Relaxed structures: Fm-3m TaC(100) on P42/mnm SnO2(100)

3 cells of TaC(100) on 2 of SnO2(100), with [011] along [001]; the film is strained by +1.7% and +0.6% in the plane and −0.1% along its normal. The learned potential PET-MAD placed the film on the substrate, for up to three pairs of terminations. DFT then relaxed up to 6 Å on each side of the interface, with the rest of the substrate held and the rest of the film rigid, and the same atoms of each slab alone.

The interface (18 C, 32 O, 16 Sn and 18 Ta atoms), relaxed in r2SCAN+rVV10:
84
Lattice="3.2048 0 0 0 9.5039 0 0 0 44.8" pbc="T T F"
O 3.204 1.725 6.542
O 3.204 6.477 6.542
Sn 1.601 2.321 7.576
Sn 1.601 7.073 7.576
O 0 3.425 8.435
O 0 8.177 8.435
O 1.601 0.973 9.093
O 1.601 5.725 9.093
Sn 3.203 0.005 9.978
Sn 3.203 4.757 9.978
O 1.601 3.822 10.886
O 1.601 8.574 10.886
O 0 1.451 11.437
O 0 6.203 11.437
Sn 1.602 2.376 12.35
Sn 1.602 7.128 12.35
O 0 3.3 13.273
O 0 8.052 13.273
O 1.602 0.923 13.802
O 1.602 5.676 13.802
Sn 0 0 14.726
Sn 0 4.752 14.726
O 1.602 3.828 15.649
O 1.602 8.58 15.649
O 0 1.452 16.178
O 0 6.204 16.178
Sn 1.602 2.376 17.102
Sn 1.602 7.128 17.102
O 0 3.3 18.025
O 0 8.052 18.025
O 1.602 0.923 18.554
O 1.602 5.676 18.554
Sn 0 0 19.478
Sn 0 4.752 19.478
O 1.603 3.846 20.366
O 1.603 8.56 20.452
O 0 1.47 20.91
O 0 6.13 21.028
Sn 1.602 2.434 21.788
Sn 1.603 7.066 21.926
O 0 3.362 22.72
O 0 8.023 22.854
O 1.603 1.029 23.246
O 1.603 5.718 23.594
Sn 0 0.086 24.109
Sn 0 4.57 24.372
O 1.603 3.404 25.137
O 1.603 9.016 25.244
C 0.001 1.462 27.16
Ta 1.603 3.057 27.19
C 0.001 4.677 27.192
C 0.001 7.786 27.293
Ta 1.603 9.367 27.31
Ta 1.603 6.258 27.399
C 1.603 3.054 29.416
C 1.603 6.223 29.445
Ta 0.001 1.524 29.462
Ta 0.001 4.579 29.481
Ta 0.001 7.839 29.523
C 1.603 9.418 29.461
Ta 1.603 3.067 31.644
Ta 1.603 6.261 31.639
Ta 1.603 9.363 31.642
C 0.001 1.471 31.681
C 0.001 4.644 31.674
C 0.001 7.811 31.709
Ta 0.001 1.474 33.885
C 1.604 3.057 33.885
Ta 0.001 4.641 33.885
C 1.604 6.226 33.885
Ta 0.001 7.809 33.885
C 1.604 9.393 33.885
C 0.003 1.473 36.127
Ta 1.605 3.057 36.052
C 0.003 4.641 36.127
Ta 1.605 6.225 36.052
C 0.003 7.809 36.127
Ta 1.605 9.393 36.052
Ta 0.006 1.477 38.179
Ta 0.006 4.645 38.179
Ta 0.006 7.813 38.179
C 1.608 3.06 38.393
C 1.608 6.228 38.393
C 1.608 9.396 38.393

The strained slab of Fm-3m TaC(100) alone (18 C and 18 Ta atoms), relaxed in r2SCAN+rVV10:
36
Lattice="3.2048 0 0 0 9.5039 0 0 0 25.6" pbc="T T F"
C 0.001 1.483 7.203
C 0.001 4.651 7.203
C 0.001 7.819 7.203
Ta 1.604 3.067 7.403
Ta 1.604 6.235 7.403
Ta 1.604 9.403 7.403
Ta 0.002 1.483 9.533
C 1.604 3.067 9.458
Ta 0.002 4.651 9.533
C 1.604 6.235 9.458
Ta 0.002 7.819 9.533
C 1.604 9.403 9.458
C 0.001 1.48 11.716
Ta 1.604 3.064 11.653
C 0.001 4.648 11.716
Ta 1.604 6.232 11.653
C 0.001 7.816 11.716
Ta 1.604 9.4 11.653
Ta 0.001 1.482 13.906
C 1.604 3.066 13.906
Ta 0.001 4.65 13.906
C 1.604 6.234 13.906
Ta 0.001 7.818 13.906
C 1.604 9.402 13.906
C 0.002 1.482 16.148
Ta 1.604 3.065 16.073
C 0.002 4.65 16.148
Ta 1.604 6.233 16.073
C 0.002 7.818 16.148
Ta 1.604 9.401 16.073
Ta 0.005 1.486 18.2
Ta 0.005 4.654 18.2
Ta 0.005 7.822 18.2
C 1.607 3.068 18.414
C 1.607 6.236 18.414
C 1.607 9.404 18.414
